Relaxed structures: C2/c Y2GeO5(20-1) on P63/mmc MoTe2(0001)

2 cells of Y2GeO5(20-1) on 12 of MoTe2(0001), with [010] along [11-20]; the film is strained by +4.2% and +1.9% in the plane and −1.8% along its normal. The learned potential PET-MAD placed the film on the substrate, for up to three pairs of terminations. DFT then relaxed up to 6 Å on each side of the interface, with the rest of the substrate held and the rest of the film rigid, and the same atoms of each slab alone.

The interface (20 Ge, 48 Mo, 100 O, 96 Te and 40 Y atoms), relaxed in r2SCAN+rVV10:
304
Lattice="-7.0916 0 0 0 -18.4246 0 0 0 57.6" pbc="T T F"
Te -5.324 -17.401 6.591
Te -1.778 -17.401 6.591
Te -3.551 -14.33 6.591
Te -0.005 -14.33 6.591
Te -5.324 -11.259 6.591
Te -1.778 -11.259 6.591
Te -3.551 -8.189 6.591
Te -0.005 -8.189 6.591
Te -5.324 -5.118 6.591
Te -1.778 -5.118 6.591
Te -3.551 -2.047 6.591
Te -0.005 -2.047 6.591
Mo -3.553 -16.377 8.381
Mo -0.007 -16.377 8.381
Mo -5.326 -13.306 8.381
Mo -1.78 -13.306 8.381
Mo -3.553 -10.235 8.381
Mo -0.007 -10.235 8.381
Mo -5.326 -7.164 8.381
Mo -1.78 -7.164 8.381
Mo -3.553 -4.094 8.381
Mo -0.007 -4.094 8.381
Mo -5.326 -1.023 8.381
Mo -1.78 -1.023 8.381
Te -5.325 -17.401 10.175
Te -1.779 -17.401 10.175
Te -3.552 -14.33 10.175
Te -0.006 -14.33 10.175
Te -5.325 -11.26 10.175
Te -1.779 -11.26 10.175
Te -3.552 -8.189 10.175
Te -0.006 -8.189 10.175
Te -5.325 -5.118 10.175
Te -1.779 -5.118 10.175
Te -3.552 -2.047 10.175
Te -0.006 -2.047 10.175
Te -3.546 -16.377 13.652
Te 0 -16.377 13.652
Te -5.319 -13.307 13.652
Te -1.773 -13.307 13.652
Te -3.546 -10.236 13.652
Te 0 -10.236 13.652
Te -5.319 -7.165 13.652
Te -1.773 -7.165 13.652
Te -3.546 -4.094 13.652
Te 0 -4.094 13.652
Te -5.319 -1.024 13.652
Te -1.773 -1.024 13.652
Mo -5.319 -17.401 15.448
Mo -1.773 -17.401 15.448
Mo -3.546 -14.33 15.448
Mo 0 -14.33 15.448
Mo -5.319 -11.259 15.448
Mo -1.773 -11.259 15.448
Mo -3.546 -8.189 15.448
Mo 0 -8.189 15.448
Mo -5.319 -5.118 15.448
Mo -1.773 -5.118 15.448
Mo -3.546 -2.047 15.448
Mo 0 -2.047 15.448
Te -3.546 -16.377 17.243
Te 0 -16.377 17.243
Te -5.319 -13.307 17.243
Te -1.773 -13.307 17.243
Te -3.546 -10.236 17.243
Te 0 -10.236 17.243
Te -5.319 -7.165 17.243
Te -1.773 -7.165 17.243
Te -3.546 -4.094 17.243
Te 0 -4.094 17.243
Te -5.319 -1.024 17.243
Te -1.773 -1.024 17.243
Te -5.319 -17.401 20.772
Te -1.773 -17.401 20.772
Te -3.546 -14.33 20.772
Te 0 -14.33 20.772
Te -5.319 -11.259 20.772
Te -1.773 -11.259 20.772
Te -3.546 -8.189 20.772
Te 0 -8.189 20.772
Te -5.319 -5.118 20.772
Te -1.773 -5.118 20.772
Te -3.546 -2.047 20.772
Te 0 -2.047 20.772
Mo -3.546 -16.377 22.567
Mo 0 -16.377 22.567
Mo -5.319 -13.307 22.567
Mo -1.773 -13.307 22.567
Mo -3.546 -10.236 22.567
Mo 0 -10.236 22.567
Mo -5.319 -7.165 22.567
Mo -1.773 -7.165 22.567
Mo -3.546 -4.094 22.567
Mo 0 -4.094 22.567
Mo -5.319 -1.024 22.567
Mo -1.773 -1.024 22.567
Te -5.319 -17.401 24.363
Te -1.773 -17.401 24.363
Te -3.546 -14.33 24.363
Te 0 -14.33 24.363
Te -5.319 -11.259 24.363
Te -1.773 -11.259 24.363
Te -3.546 -8.189 24.363
Te 0 -8.189 24.363
Te -5.319 -5.118 24.363
Te -1.773 -5.118 24.363
Te -3.546 -2.047 24.363
Te 0 -2.047 24.363
Te -3.518 -16.395 27.84
Te -5.332 -13.292 27.818
Te -1.749 -13.305 27.793
Te -7.082 -10.208 27.838
Te -3.542 -10.211 27.832
Te -7.061 -16.389 27.863
Te -1.748 -7.166 27.857
Te -5.302 -7.145 27.883
Te -7.035 -4.087 27.872
Te -3.506 -4.089 27.887
Te -5.274 -1.023 27.891
Te -1.734 -1.02 27.874
Mo -3.528 -14.309 29.568
Mo -0.007 -14.327 29.629
Mo -1.771 -11.273 29.598
Mo -5.312 -11.248 29.618
Mo -1.713 -5.129 29.643
Mo -5.279 -17.384 29.67
Mo -1.743 -17.39 29.663
Mo -7.079 -8.182 29.672
Mo -3.526 -8.179 29.655
Mo -5.28 -5.111 29.692
Mo -7.06 -2.045 29.67
Mo -3.487 -2.037 29.684
Te -3.508 -16.302 31.406
Te -5.299 -13.306 31.377
Te -1.793 -13.309 31.401
Te -3.529 -10.25 31.422
Te -0.009 -10.268 31.396
Te -3.455 -4.115 31.439
Te -7.062 -16.352 31.463
Te -5.296 -7.176 31.471
Te -1.759 -7.163 31.461
Te -7.066 -4.08 31.473
Te -5.281 -1.014 31.453
Te -1.723 -0.993 31.474
O -3.569 -17.82 33.779
O -0.045 -8.538 33.772
O -0.664 -12.63 34.345
O -4.325 -3.424 34.352
O -3.815 -14.898 34.727
Y -5.591 -13.23 34.706
Y -2.112 -4.022 34.67
O -5.661 -10.955 34.755
O -0.321 -5.692 34.77
O -2.224 -1.78 34.818
Y -0.733 -10.431 34.855
Y -4.389 -1.239 34.851
Ge -3.342 -16.589 34.987
Ge -6.851 -7.356 34.998
O -6.605 -0.421 35.024
O -2.962 -9.614 35.059
O -3.723 -12.373 35.686
Ge -4.203 -10.674 35.697
O -5.231 -7.148 35.726
O -0.243 -3.175 35.671
Ge -0.733 -1.482 35.701
O -1.737 -16.402 35.759
Y -1.899 -13.685 35.804
Y -5.503 -4.476 35.825
Y -6.522 -16.707 35.856
Y -2.894 -7.469 35.86
O -6.648 -14.449 36.148
O -4.372 -17.32 36.238
O -3.1 -5.213 36.152
O -0.72 -8.122 36.292
O -1.252 -11.553 36.751
O -4.862 -2.344 36.764
O -4.764 -10.093 37.251
O -1.231 -0.878 37.265
O -6.856 -16.636 37.897
O -3.284 -7.421 37.885
Y -5.687 -8.106 38.039
Y -2.134 -17.319 38.058
O -1.84 -14.47 38.097
O -5.384 -5.271 38.102
Y -6.63 -14.355 38.418
Ge -0.957 -11.113 38.404
Y -3.083 -5.138 38.417
Ge -4.508 -1.903 38.401
O -4.514 -13.474 38.63
O -0.964 -4.258 38.627
O -0.333 -9.509 38.705
O -3.888 -0.294 38.681
O -6.852 -12.204 39.029
O -3.306 -2.992 39.029
O -3.76 -16.172 39.152
Ge -3.229 -14.512 39.224
Y -4.708 -11.266 39.223
O -0.213 -6.959 39.154
Ge -6.775 -5.299 39.224
Y -1.162 -2.054 39.223
O -2.387 -11.081 39.445
O -5.933 -1.869 39.445
Y -5.694 -17.551 39.521
Y -2.148 -8.339 39.521
O -0.997 -18.182 39.762
O -4.543 -8.97 39.762
O -6.331 -15.47 40.333
O -2.785 -6.258 40.333
O -2.789 -13.969 40.825
O -6.335 -4.756 40.825
O -4.546 -11.258 41.395
O -1 -2.045 41.395
Y -2.148 -11.89 41.638
Y -5.694 -2.677 41.638
O -5.942 -18.36 41.715
O -2.396 -9.148 41.715
Y -1.165 -18.175 41.933
Ge -6.779 -14.928 41.932
Y -4.711 -8.963 41.933
Ge -3.233 -5.715 41.932
O -3.314 -17.233 42.122
O -0.236 -13.265 42.057
O -6.86 -8.021 42.122
O -3.781 -4.052 42.057
O -0.9 -16.001 42.596
O -4.446 -6.789 42.596
O -0.431 -10.758 42.667
O -3.977 -1.546 42.667
Ge -4.524 -18.307 42.79
Y -3.043 -15.062 42.789
Ge -0.978 -9.094 42.79
Y -6.589 -5.85 42.789
O -5.365 -14.87 43.011
O -1.819 -5.658 43.011
Y -5.605 -12.137 43.086
Y -2.059 -2.925 43.086
O -3.209 -12.77 43.328
O -6.755 -3.558 43.328
O -4.967 -10.055 43.898
O -1.421 -0.843 43.898
O -4.965 -17.765 44.392
O -1.419 -8.552 44.392
O -3.207 -15.053 44.961
O -6.753 -5.84 44.961
Y -5.604 -15.683 45.203
Y -2.058 -6.471 45.203
O -5.357 -12.946 45.282
O -1.811 -3.733 45.282
Y -3.042 -12.758 45.499
Ge -4.52 -9.512 45.498
Y -6.587 -3.546 45.499
Ge -0.974 -0.3 45.498
O -0.429 -17.061 45.62
O -3.975 -7.849 45.62
O -0.893 -11.819 45.689
O -4.439 -2.606 45.689
O -0.314 -14.511 46.031
O -3.86 -5.299 46.031
O -3.233 -10.553 46.07
O -6.779 -1.341 46.07
Ge -6.79 -12.906 46.333
Y -1.113 -9.672 46.294
Ge -3.244 -3.694 46.333
Y -4.658 -0.46 46.294
O -5.908 -9.54 46.633
O -2.362 -0.327 46.633
Y -2.046 -15.914 46.728
Y -5.592 -6.702 46.728
O -4.468 -16.587 46.845
O -0.922 -7.375 46.845
O -2.974 -13.931 47.474
O -6.52 -4.718 47.474
O -6.528 -12.457 47.989
O -2.982 -3.245 47.989
O -0.02 -15.939 48.458
O -1.152 -9.586 48.546
O -3.566 -6.727 48.458
O -4.698 -0.374 48.546
Y -4.907 -16.533 48.86
Y -1.361 -7.321 48.86
Ge -3.575 -13.334 49.008
O -4.042 -11.632 48.985
Y -5.884 -10.32 48.955
Ge -0.029 -4.122 49.008
O -0.496 -2.42 48.985
Y -2.338 -1.108 48.955
O -2.562 -16.928 49.102
O -6.108 -7.716 49.102
O -4.825 -14.384 49.636
O -1.279 -5.172 49.636
Ge -0.933 -16.666 49.824
Ge -4.479 -7.454 49.824
Y -7.062 -13.595 49.889
Y -3.516 -4.383 49.889
O -0.348 -18.339 50.044
O -2.133 -13.052 49.973
Y -2.188 -10.777 49.977
O -3.893 -9.127 50.044
O -5.679 -3.84 49.973
Y -5.734 -1.565 49.977
O -0.028 -11.377 50.409
O -3.573 -2.165 50.409
O -0.578 -15.463 51.003
O -4.124 -6.25 51.003

The strained slab of C2/c Y2GeO5(20-1) alone (20 Ge, 100 O and 40 Y atoms), relaxed in r2SCAN+rVV10:
160
Lattice="-7.0916 0 0 0 -18.4246 0 0 0 30.72" pbc="T T F"
O -3.648 -17.78 6.75
O -0.1 -8.569 6.748
O -0.622 -12.658 7.297
O -4.168 -3.446 7.297
O -3.846 -14.879 7.653
Y -5.554 -13.238 7.739
O -5.622 -10.969 7.747
O -0.305 -5.668 7.652
Y -2.008 -4.026 7.739
O -2.076 -1.757 7.746
Y -0.698 -10.456 7.809
Y -4.244 -1.245 7.809
Ge -3.291 -16.556 7.911
Ge -6.838 -7.344 7.91
O -2.921 -9.631 8.069
O -6.466 -0.42 8.07
O -1.651 -16.306 8.608
O -5.198 -7.092 8.608
O -3.694 -12.383 8.714
Ge -4.172 -10.681 8.702
O -0.148 -3.171 8.714
Ge -0.627 -1.469 8.702
Y -1.858 -13.707 8.76
Y -5.404 -4.495 8.76
Y -6.404 -16.695 8.857
Y -2.858 -7.482 8.856
O -6.601 -14.429 9.165
O -3.056 -5.217 9.166
O -4.208 -17.22 9.296
O -0.663 -8.01 9.294
O -1.21 -11.567 9.718
O -4.756 -2.356 9.718
O -4.758 -10.08 10.236
O -1.213 -0.869 10.236
O -6.836 -16.64 10.866
O -3.29 -7.428 10.866
Y -2.153 -17.304 11.006
Y -5.698 -8.091 11.007
O -1.842 -14.497 11.067
O -5.388 -5.285 11.067
Y -6.632 -14.35 11.419
Ge -0.956 -11.116 11.375
Y -3.086 -5.137 11.419
Ge -4.501 -1.903 11.375
O -4.514 -13.474 11.619
O -0.968 -4.261 11.618
O -0.344 -9.504 11.658
O -3.89 -0.292 11.657
O -6.85 -12.204 12.009
O -3.304 -2.992 12.009
O -3.752 -16.174 12.158
Ge -3.227 -14.511 12.205
Y -4.706 -11.266 12.204
O -0.206 -6.962 12.157
Ge -6.772 -5.299 12.205
Y -1.16 -2.054 12.204
O -2.385 -11.081 12.426
O -5.931 -1.868 12.426
Y -5.692 -17.55 12.502
Y -2.146 -8.338 12.502
O -0.995 -18.182 12.743
O -4.541 -8.97 12.743
O -6.329 -15.47 13.314
O -2.783 -6.258 13.314
O -2.787 -13.968 13.806
O -6.333 -4.756 13.806
O -4.543 -11.257 14.376
O -0.998 -2.045 14.376
Y -2.146 -11.889 14.619
Y -5.692 -2.677 14.619
O -5.939 -18.36 14.696
O -2.394 -9.147 14.696
Y -1.163 -18.175 14.914
Ge -6.777 -14.927 14.913
Y -4.709 -8.962 14.914
Ge -3.231 -5.715 14.913
O -0.234 -13.264 15.038
O -3.779 -4.052 15.038
O -3.312 -17.233 15.103
O -6.858 -8.021 15.103
O -0.898 -16.001 15.577
O -0.429 -10.757 15.648
O -4.444 -6.789 15.577
O -3.975 -1.545 15.648
Ge -4.522 -18.306 15.771
Y -3.041 -15.062 15.77
Ge -0.976 -9.094 15.771
Y -6.587 -5.849 15.77
O -5.363 -14.87 15.991
O -1.817 -5.658 15.991
Y -5.603 -12.137 16.067
Y -2.057 -2.924 16.067
O -3.207 -12.77 16.309
O -6.753 -3.558 16.309
O -4.965 -10.054 16.879
O -1.419 -0.842 16.879
O -4.963 -17.764 17.373
O -1.417 -8.552 17.373
O -3.205 -15.052 17.942
O -6.751 -5.84 17.942
Y -5.601 -15.683 18.184
Y -2.056 -6.471 18.184
O -5.355 -12.945 18.263
O -1.809 -3.733 18.263
Y -3.04 -12.758 18.48
Ge -4.518 -9.512 18.479
Y -6.585 -3.546 18.48
Ge -0.972 -0.3 18.479
O -0.427 -17.061 18.601
O -3.973 -7.848 18.601
O -0.891 -11.818 18.67
O -4.436 -2.606 18.67
O -0.312 -14.511 19.012
O -3.858 -5.298 19.012
O -3.231 -10.553 19.051
O -6.777 -1.341 19.051
Ge -6.787 -12.906 19.314
Y -1.11 -9.672 19.274
Ge -3.242 -3.693 19.314
Y -4.656 -0.46 19.274
O -5.905 -9.539 19.614
O -2.36 -0.327 19.614
Y -2.044 -15.913 19.709
Y -5.59 -6.701 19.709
O -4.466 -16.587 19.826
O -0.92 -7.374 19.826
O -2.972 -13.93 20.455
O -6.518 -4.718 20.455
O -6.526 -12.457 20.97
O -2.98 -3.245 20.97
O -0.018 -15.938 21.439
O -3.564 -6.726 21.439
O -1.15 -9.585 21.527
O -4.696 -0.373 21.527
Y -4.905 -16.533 21.84
Y -1.359 -7.32 21.84
Y -5.882 -10.32 21.936
Y -2.336 -1.107 21.936
Ge -3.573 -13.334 21.989
O -4.04 -11.632 21.966
Ge -0.027 -4.122 21.989
O -0.494 -2.419 21.966
O -2.56 -16.928 22.082
O -6.106 -7.715 22.082
O -4.823 -14.384 22.617
O -1.277 -5.172 22.617
Ge -0.931 -16.666 22.805
Ge -4.477 -7.454 22.805
Y -7.06 -13.595 22.87
Y -3.514 -4.383 22.87
O -0.346 -18.339 23.025
O -2.131 -13.052 22.954
Y -2.186 -10.777 22.958
O -3.891 -9.127 23.025
O -5.677 -3.839 22.954
Y -5.732 -1.564 22.958
O -0.025 -11.377 23.39
O -3.571 -2.164 23.39
O -0.576 -15.462 23.984
O -4.122 -6.25 23.984
